Relaxed structures: amorphous Ti56Zr35Al9 oxide

A learned potential made each cell by melting and quenching, and DFT then relaxed it at 0 K.

A cell of the glass, with its volume free (Al4O68Ti19Zr12), relaxed in r2SCAN+rVV10:
103
Lattice="10.5587 0 0 0 10.5587 0 0 0 10.5587" pbc="T T T"
O 2.466 1.046 0.193
O 5.005 1.224 0.807
O 8.344 4.862 0.826
Ti 5.18 7.883 0.796
O 7.538 10.464 0.756
Zr 2.002 7.477 0.91
Al 8.944 1.026 1.108
Al 8.194 6.595 1.13
Ti 3.679 10.395 1.074
O 10.402 10.521 1.105
O 7.215 2.531 1.151
O 4.704 4.034 1.444
O 9.74 2.657 1.59
O 1.736 5.389 1.59
O 3.804 6.744 1.598
O 5.24 9.404 1.743
Ti 0.692 3.829 1.786
O 6.496 6.848 1.768
O 2.225 9.52 1.776
Zr 6.275 0.762 2.363
O 0.619 7.814 2.484
O 2.19 3.084 2.56
Zr 3.476 4.875 2.646
Zr 8.23 3.36 2.843
Ti 0.535 9.757 2.754
O 8.316 1.099 2.853
O 8.647 6.828 2.859
O 3.954 0.595 3.041
O 10.167 4.595 3.088
O 0.483 1.084 3.396
O 6.297 2.508 3.62
Ti 6.784 6.571 3.651
O 9.562 9.624 3.725
Zr 10.424 6.464 3.844
O 7.264 4.87 4
O 6.202 10.022 4.018
Zr 2.318 1.59 4.076
O 4.889 5.631 4.182
O 2.075 6.07 4.192
O 4.289 8.088 4.264
O 1.896 9.813 4.251
Ti 9.411 0.791 4.472
Ti 4.379 9.853 4.48
O 9.12 2.687 4.614
O 3.636 3.383 4.75
Zr 5.753 3.751 5.11
O 7.284 7.605 5.072
Ti 3.383 6.731 5.215
O 1.116 2.871 5.294
O 10.372 7.842 5.44
O 3.483 0.607 5.578
O 9.393 5.589 5.573
O 7.871 0.524 5.739
Ti 1.044 9.141 5.769
Ti 6.989 9.444 5.762
O 10.544 0.21 5.935
Ti 2.416 3.701 6.273
Zr 9.747 3.694 6.336
O 2.586 8.072 6.268
O 5.295 9.745 6.321
O 5.716 2.059 6.412
O 7.588 3.66 6.531
O 3.146 5.455 6.596
Ti 8.813 7.112 6.652
O 5.378 4.746 6.99
O 0.903 4.494 7.121
Ti 4.468 0.868 7.202
O 2.903 2.22 7.221
O 8.053 8.778 7.159
Ti 7.438 1.772 7.273
O 9.312 1.866 7.366
O 1.111 9.474 7.587
Al 10.413 0.396 7.73
O 7.642 6.278 7.709
O 4.497 7.309 7.918
O 10.214 6.994 8.012
Ti 6.855 4.709 8.061
O 6.639 0.474 8.288
Ti 4.081 5.666 8.318
Zr 2.846 8.55 8.376
O 3.625 10.379 8.4
O 9.382 4.372 8.571
O 0.981 1.215 8.841
O 4.501 2.158 9.031
O 7.188 3.093 9.036
O 9.535 9.871 8.967
Ti 2.682 2.237 9.117
O 2.646 4.068 9.089
Zr 0.787 5.219 9.052
O 2.474 6.592 9.235
O 5.485 5.026 9.455
Ti 10.139 8.069 9.474
Zr 7.488 9.618 9.517
O 6.127 8.24 9.872
O 9.114 1.66 10.002
O 1.235 8.955 9.983
Ti 8.993 3.418 10.163
Al 0.948 0.175 10.301
O 0.402 3.815 10.448
Zr 5.625 3.047 10.53
O 0.258 6.663 10.516
O 8.581 7.858 10.461
O 3.633 8.72 10.488

A cell of the glass, with its volume free (Al2O65Ti19Zr12), relaxed in r2SCAN+rVV10:
98
Lattice="10.4491 0 0 0 10.4491 0 0 0 10.4491" pbc="T T T"
Ti 2.643 2.662 0.063
Ti 6.854 9.372 0.128
O 4.472 2.689 0.155
O 0.01 7.29 0.151
O 3.405 7.346 0.165
Zr 3.596 9.588 0.204
O 7.658 0.641 0.431
O 8.203 5.567 0.646
Ti 10.439 9.306 0.779
O 8.447 8.644 0.99
O 1.761 9.021 1.062
O 9.023 2.856 1.274
O 5.091 5.173 1.305
O 5.463 9.087 1.334
O 10.074 0.562 1.377
Zr 1.723 6.78 1.371
O 1.826 2.63 1.688
Al 9.039 4.512 1.742
O 3.498 0.47 1.789
O 6.529 2.194 2.06
O 2.595 5.048 2.078
O 0.193 5.22 2.078
Zr 8.52 1.23 2.566
O 0.617 7.62 2.879
O 5.934 6.992 2.992
Ti 1.626 3.751 3.134
O 3.094 7.288 3.1
Zr 4.315 5.558 3.15
Ti 5.751 8.822 3.306
O 7.171 10.074 3.301
O 8.489 4.904 3.373
Ti 3.276 0.544 3.523
O 10.05 2.402 3.591
Ti 6.081 2.658 3.708
O 9.578 10.216 3.7
Ti 10.088 6.246 3.802
O 6.005 4.437 3.866
O 8.658 7.517 3.869
O 4.266 9.528 4.009
O 1.726 9.921 4.13
O 4.545 1.797 4.276
O 3.154 4.117 4.268
Ti 2.006 8.119 4.334
O 2.044 1.936 4.362
O 7.721 2.259 4.475
O 0.491 4.546 4.51
Zr 7.051 6.245 4.6
Ti 8.268 9.181 4.687
Ti 9.276 3.696 4.943
Zr 0.319 0.915 4.958
O 6.604 8.317 4.974
O 4.826 6.124 5.227
O 0.628 7.109 5.217
O 9.003 5.604 5.534
Ti 3.369 2.773 5.702
O 8.98 0.032 5.97
O 6.37 0.437 6.048
O 2.843 8.083 6.013
O 9.842 2.444 6.106
O 4.701 3.686 6.465
O 8.695 8.138 6.611
Zr 7.816 1.706 6.72
O 7.695 3.742 6.652
O 6.781 6.211 6.747
O 0.986 0.242 6.938
O 3.688 0.944 6.874
O 2.055 3.078 6.942
Ti 5.058 5.449 6.869
Zr 10.166 6.42 7.045
Ti 5.313 0.222 7.451
O 1.66 5.832 7.508
O 5.709 8.83 7.526
Ti 2.555 7.6 7.664
Zr 9.763 9.649 7.732
Ti 7.131 7.837 7.788
O 0.659 8.074 7.872
Al 2.4 0.361 7.977
O 9.968 4.553 7.995
O 6.223 1.747 8.125
O 4.085 6.475 8.06
O 8.914 1.038 8.283
Ti 1.353 4.1 8.259
Ti 7.859 4.542 8.294
O 8.535 6.424 8.55
O 3.038 9.21 8.565
O 6.039 4.816 8.751
O 8.095 9.015 8.941
O 7.985 3.131 9.445
O 0.798 2.692 9.503
O 2.694 0.938 9.647
O 2.634 4.362 9.625
O 0.089 10.112 9.631
O 5.425 10.444 9.669
O 6.467 7.459 9.834
Zr 9.636 1.7 10.071
Zr 4.94 6.028 10.064
Zr 6.238 2.033 10.166
Ti 8.628 7.08 10.345

A cell of the glass, with its volume free (Al4O68Ti19Zr12), relaxed in r2SCAN+rVV10:
103
Lattice="10.7439 0 0 0 10.7439 0 0 0 10.7439" pbc="T T T"
O 10.354 1.271 0.336
O 8.155 7.219 0.307
Ti 2.721 8.039 0.343
O 10.636 5.512 0.491
Zr 10.192 7.798 0.48
O 6.919 2.634 0.648
O 1.717 2.921 0.833
O 4.682 4.281 0.755
O 3.682 9.446 1.066
Al 0.568 0.065 1.204
O 5.872 6.41 1.171
O 4.713 1.004 1.289
Zr 8.673 1.875 1.399
O 10.063 9.608 1.539
O 1.226 8.135 1.557
O 7.568 0.084 1.697
Zr 5.401 2.797 1.951
Zr 0.97 4.215 2.029
Ti 7.389 6.94 2.031
Zr 5.426 10.015 2.081
Ti 4.473 5.743 2.229
O 3.373 7.284 2.301
O 9.939 3.256 2.373
O 1.546 0.429 2.596
O 9.257 7.538 2.62
O 6.857 8.539 2.64
O 2.929 4.694 2.787
Zr 8.649 9.733 3.037
O 7.166 2.43 3.1
O 0.629 6.065 3.132
O 9.545 0.843 3.155
O 5.472 4.483 3.225
Ti 1.808 7.503 3.197
O 7.785 5.719 3.478
O 3.789 9.858 3.674
O 4.188 2.304 3.768
O 6.103 0.086 3.931
O 1.376 3.125 3.862
Ti 9.638 6.144 3.913
O 5.209 6.674 3.955
Ti 2.068 10.509 4.123
Zr 10.233 2.346 4.322
Ti 3.129 3.584 4.326
O 1.094 8.931 4.365
O 9.924 4.408 4.622
Ti 6.745 1.813 4.756
Ti 6.461 5.103 4.817
O 2.602 7.087 4.844
O 8.513 9.319 5.13
Al 4.774 10.422 5.133
O 0.772 0.932 5.278
O 8.449 1.631 5.421
O 6.234 3.456 5.451
O 10.112 6.797 5.477
Ti 4.376 7.013 5.515
O 3.723 4.969 5.579
O 3.171 0.377 5.712
O 4.737 8.814 6.042
O 8.086 5.14 6.109
O 5.702 0.909 6.152
Zr 1.185 7.575 6.337
O 2.465 3.06 6.42
O 5.834 6.116 6.356
Ti 9.94 4.82 6.489
Ti 1.912 1.337 6.649
O 10.176 2.985 6.676
O 1.019 5.525 6.907
Ti 8.687 9.192 6.885
Al 9.033 1.689 7.11
Ti 2.795 4.813 7.168
O 3.15 7.025 7.238
O 10.375 8.46 7.331
O 1.925 9.332 7.314
O 9.537 0.053 7.503
Ti 3.633 8.871 7.736
O 7.93 7.673 7.8
Ti 6.13 0.705 7.936
Zr 7.214 5.813 7.866
O 7.169 9.959 8.041
O 7.63 2.071 8.06
O 4.438 10.546 8.131
O 1.032 0.992 8.207
O 9.285 5.274 8.315
O 3.845 4.753 8.592
Zr 0.3 9.824 8.794
O 0.754 3.573 9.144
O 6.479 4.456 9.234
O 5.883 6.937 9.207
O 5.697 1.549 9.474
O 3.494 8.78 9.499
O 3.119 1.843 9.586
Al 7.066 2.826 9.623
Zr 7.22 8.556 9.668
Ti 10.086 4.446 9.779
O 9.324 9.135 9.789
O 0.984 8.101 9.874
Ti 1.429 2.012 10.004
Ti 4.868 5.465 9.989
Zr 4.038 0.127 10.202
O 8.863 3.216 10.201
O 1.634 10.667 10.492
O 3.422 6.395 10.709
O 5.925 9.668 10.654

A cell of the glass, with its volume free (Al2O65Ti19Zr12), relaxed in r2SCAN+rVV10:
98
Lattice="10.5113 0 0 0 10.5113 0 0 0 10.5113" pbc="T T T"
Zr 3.758 8.847 0.032
O 8.409 8.245 0.06
O 0.639 4.933 0.517
O 9.806 2.749 0.569
Ti 4.249 3.655 0.553
O 2.603 10.225 0.86
O 5.746 1.824 0.965
O 3.296 5.203 1.026
Ti 1.119 2.75 1.128
O 8.672 5.134 1.215
O 10.365 7.44 1.239
O 3.107 2.474 1.348
O 2.705 7.702 1.405
Ti 6.978 5.518 1.628
O 0.849 1.115 1.708
O 6.827 7.403 1.769
Zr 1.079 9.08 1.77
O 5.655 4.15 1.854
Ti 8.647 8.177 2.089
O 4.587 9.65 2.264
Zr 10.411 5.554 2.471
Zr 3.116 0.723 2.601
Ti 3.13 6.19 2.618
Ti 6.073 2.432 2.716
O 0.958 3.715 2.701
O 9.786 9.588 2.66
O 7.422 9.452 2.93
O 7.694 1.817 2.955
Ti 5.74 8.582 3.091
O 4.787 6.865 3.219
O 1.503 6.466 3.293
O 9.079 6.961 3.413
O 7.105 5.355 3.481
O 1.881 9.812 3.526
O 4.674 1.619 3.56
O 3.79 4.717 3.815
Zr 8.653 0.333 3.969
Al 5.432 5.321 4.136
O 9.65 4.468 4.162
O 10.239 1.445 4.259
O 2.224 1.883 4.261
Ti 0.445 3.074 4.488
O 5.827 3.51 4.625
O 5.808 8.823 4.875
Zr 3.577 3.051 5.088
O 1.819 4.333 5.219
Zr 8.306 5.719 5.153
Ti 1.709 10.153 5.44
O 7.644 1.256 5.605
O 6.044 6.15 5.589
O 3.426 10.197 5.667
O 9.372 9.797 5.769
O 8.109 7.572 6.029
Ti 6.634 2.74 6.184
O 10.194 6.237 6.24
O 4.818 1.803 6.424
O 0.043 3.207 6.396
Ti 6.168 7.784 6.368
O 1.301 8.526 6.406
O 7.753 4.269 6.578
Ti 9.855 8.186 6.602
Ti 0.927 4.955 6.713
O 1.293 0.753 6.788
O 4.308 8.074 6.925
O 2.671 2.943 7.152
O 5.292 4.108 7.223
Zr 4.559 10.318 7.34
Zr 8.204 0.248 7.401
O 6.47 9.643 7.35
O 2.355 5.909 7.464
Ti 0.921 2.2 7.8
Ti 2.715 7.793 7.755
O 6.983 1.913 7.854
Ti 4.261 2.909 8.149
O 9.746 1.308 8.2
O 6.559 6.983 8.167
O 9.326 8.842 8.186
Zr 6.847 4.882 8.513
O 0.501 4.341 8.572
O 3.114 9.508 8.626
O 4.794 1.203 8.951
O 8.72 5.839 9.116
O 0.891 7.261 9.083
O 3.474 7.108 9.403
O 3.187 3.858 9.475
O 1.234 1.908 9.621
O 5.544 3.521 9.603
O 7.961 3.455 9.56
Zr 2.037 5.611 9.664
O 7.909 0.557 9.812
Ti 6.555 1.791 9.773
Al 10.025 8.08 9.798
Ti 9.509 4.451 9.932
Ti 6.819 7.596 9.91
O 5.691 8.941 10.128
Zr 9.957 0.938 10.196
O 6.269 5.857 10.377
O 0.195 9.609 10.445

A cell of the glass, with its volume free (Al4O66Ti19Zr11), relaxed in r2SCAN+rVV10:
100
Lattice="10.4326 0 0 0 10.4326 0 0 0 10.4326" pbc="T T T"
O 5.088 6.426 0.131
Zr 8.527 1.89 0.275
O 0.874 1.352 0.449
Ti 5.103 4.424 0.39
Ti 2.254 5.447 0.517
O 7.291 10.16 0.455
O 7.496 7.559 0.555
O 4.175 2.851 0.973
O 1.452 3.888 1.128
O 0.845 6.502 1.135
Ti 2.39 1.978 1.247
O 2.57 8.803 1.175
O 9.149 3.548 1.366
O 9.466 8.805 1.425
O 6.861 2.538 1.535
Ti 6.139 7.08 1.534
O 6.232 5.119 1.836
O 3.425 5.57 1.838
Ti 0.761 8.223 1.764
O 3.678 0.632 1.889
Ti 8.144 9.96 2.113
O 9.192 0.956 2.215
O 5.11 8.49 2.284
Ti 7.606 4.068 2.468
Zr 5.233 1.792 2.606
Ti 0.023 4.16 2.563
O 8.975 5.369 2.935
O 6.47 0.11 2.985
O 1.751 2.023 2.997
Zr 3.368 9.394 3.115
O 1.132 9.81 3.082
O 6.967 7.161 3.324
Al 2.8 5.931 3.415
O 2.255 7.609 3.392
O 10.288 7.524 3.567
O 4.297 3.102 3.723
O 1.339 5.01 3.801
O 8.254 9.08 3.841
Ti 0.042 0.879 3.878
O 9.951 3.027 3.873
Ti 6.319 8.925 3.929
O 7.128 3.401 4.062
Ti 8.686 6.983 4.161
O 4.194 0.564 4.367
Al 1.078 8.332 4.656
O 4.637 8.353 4.691
Zr 2.929 2.234 4.839
O 3.8 5.752 4.777
O 8.901 1.056 5.003
O 1.072 1.402 5.297
O 10.403 9.675 5.252
O 2.432 9.348 5.405
O 9.22 5.457 5.474
Zr 8.421 3 5.562
O 6.443 9.734 5.669
Zr 0.799 5.077 5.795
O 6.483 6.292 5.755
Ti 4.796 6.729 5.845
O 8.544 7.799 5.942
O 2.505 3.807 6.119
O 1.102 7.115 6.093
Zr 8.431 9.845 6.273
Zr 4.42 9.885 6.275
O 10.221 3.442 6.616
Ti 1.228 10.361 6.583
O 3.04 1.037 6.698
O 7.359 1.727 6.792
O 7.535 4.174 7.18
Zr 7.986 6.19 7.167
O 4.502 8.111 7.23
O 4.353 5.707 7.486
O 10.231 9.335 7.62
O 4.624 2.945 7.771
Ti 3.208 4.297 7.848
O 0.596 1.243 7.9
Ti 6.502 2.83 8.035
O 1.317 5.163 7.96
O 5.035 0.401 8.07
O 2.151 9.369 8.1
Zr 1 7.513 8.168
Ti 0.48 3.114 8.271
O 7.582 9.47 8.268
Al 3.59 1.503 8.354
O 6.658 6.891 8.479
O 9.462 6.965 8.561
O 2.331 2.816 8.73
Ti 4.942 7.032 8.803
Al 6.304 10.29 9.243
O 9.492 3.042 9.283
Ti 0.761 0.145 9.436
O 6.924 1.611 9.377
O 2.731 7.241 9.368
O 6.247 4.08 9.575
O 3.491 4.756 9.725
O 4.991 8.917 9.738
O 9.408 0.25 9.779
O 2.905 0.534 9.76
Zr 8.789 8.631 9.752
Ti 3.182 9.066 9.896
O 0.589 8.708 10.012

A cell of the glass, with its volume free (Al2O65Ti19Zr12), relaxed in r2SCAN+rVV10:
98
Lattice="10.4113 0 0 0 10.4113 0 0 0 10.4113" pbc="T T T"
O 0.882 6.497 0.05
Zr 6.64 2.272 0.082
Zr 1.094 4.141 0.419
O 9.78 8.927 0.556
O 10.283 2.567 0.698
O 3.507 0.744 0.819
Ti 4.645 5.055 0.784
Zr 7.844 9.748 0.775
O 6.044 0.472 0.906
O 2.764 8.486 0.902
O 6.283 5.934 1.247
O 5.023 3.33 1.34
Ti 1.043 9.144 1.283
O 9.064 6.52 1.376
Zr 4.636 9.314 1.372
O 7.652 3.19 1.485
O 3.285 6.011 1.68
O 6.519 8.567 1.822
O 2.303 3.172 1.869
O 1.121 0.302 2.08
Ti 10.088 1.458 2.1
O 8.635 0.434 2.291
O 0.548 4.88 2.272
Zr 3.843 1.877 2.491
O 0.859 8.017 2.776
Zr 6.645 3.989 2.992
Ti 6.523 7.076 3.012
O 4.597 7.821 2.996
O 4.24 10.33 3.065
Zr 9.714 6.243 3.258
O 5.191 5.385 3.405
Al 3.621 6.246 3.452
O 8.268 8.042 3.503
Ti 1.466 3.764 3.57
O 7.768 5.623 3.573
O 0.066 2.206 3.704
O 5.535 2.301 3.676
O 2.737 2.195 4.148
O 2.594 4.933 4.174
O 7.748 3.018 4.458
Ti 1.127 8.741 4.546
O 6.515 10.02 4.511
O 10.158 4.498 4.602
O 10.12 9.79 4.631
Zr 4.487 9.073 4.736
O 2.945 7.365 4.777
Ti 8.326 9.338 4.798
O 0.045 7.132 4.929
O 2.477 10.007 4.906
Ti 6.55 1.444 5.006
O 6.097 7.424 4.982
Ti 9.463 2.928 5.131
O 8.32 0.917 5.595
O 4.591 0.602 5.796
Ti 2.624 1.364 5.813
O 1.183 2.642 6.123
O 8.399 8.175 6.249
Ti 6.973 6.695 6.433
O 6.349 4.979 6.494
Ti 2.716 6.877 6.64
O 1.285 8.375 6.559
O 6.287 2.236 6.735
O 4.201 8.308 6.68
Ti 10.05 7.117 6.751
O 1.158 5.837 6.931
O 8.752 5.774 6.895
O 3.563 2.681 6.991
O 9.169 3.037 6.968
O 3.577 5.256 7.128
O 2.25 0.368 7.479
Zr 1.855 3.937 7.508
Ti 5.2 0.784 7.565
O 6.679 10.294 7.588
O 9.915 0.223 7.718
Zr 8.244 1.308 7.737
Zr 5.194 3.929 7.682
O 6.198 7.19 8.028
Ti 0.825 9.554 8.067
Ti 8.816 4.448 8.282
O 10.169 7.908 8.449
Ti 4.603 8.225 8.472
O 2.842 7.506 8.561
O 7.53 3.154 8.809
O 0.105 4.402 8.889
O 4.404 9.974 8.939
O 4.998 2.093 9.018
O 1.982 2.814 9.258
Zr 2.823 1.045 9.414
O 5.55 4.931 9.47
O 8.172 5.728 9.454
O 8.028 0.848 9.778
Al 6.557 6.547 9.841
O 1.395 10.026 9.769
O 3.006 5.009 9.955
O 7.632 8.053 9.993
Ti 9.324 7.177 10.187
O 4.861 7.455 10.2
Ti 2.618 6.82 10.357
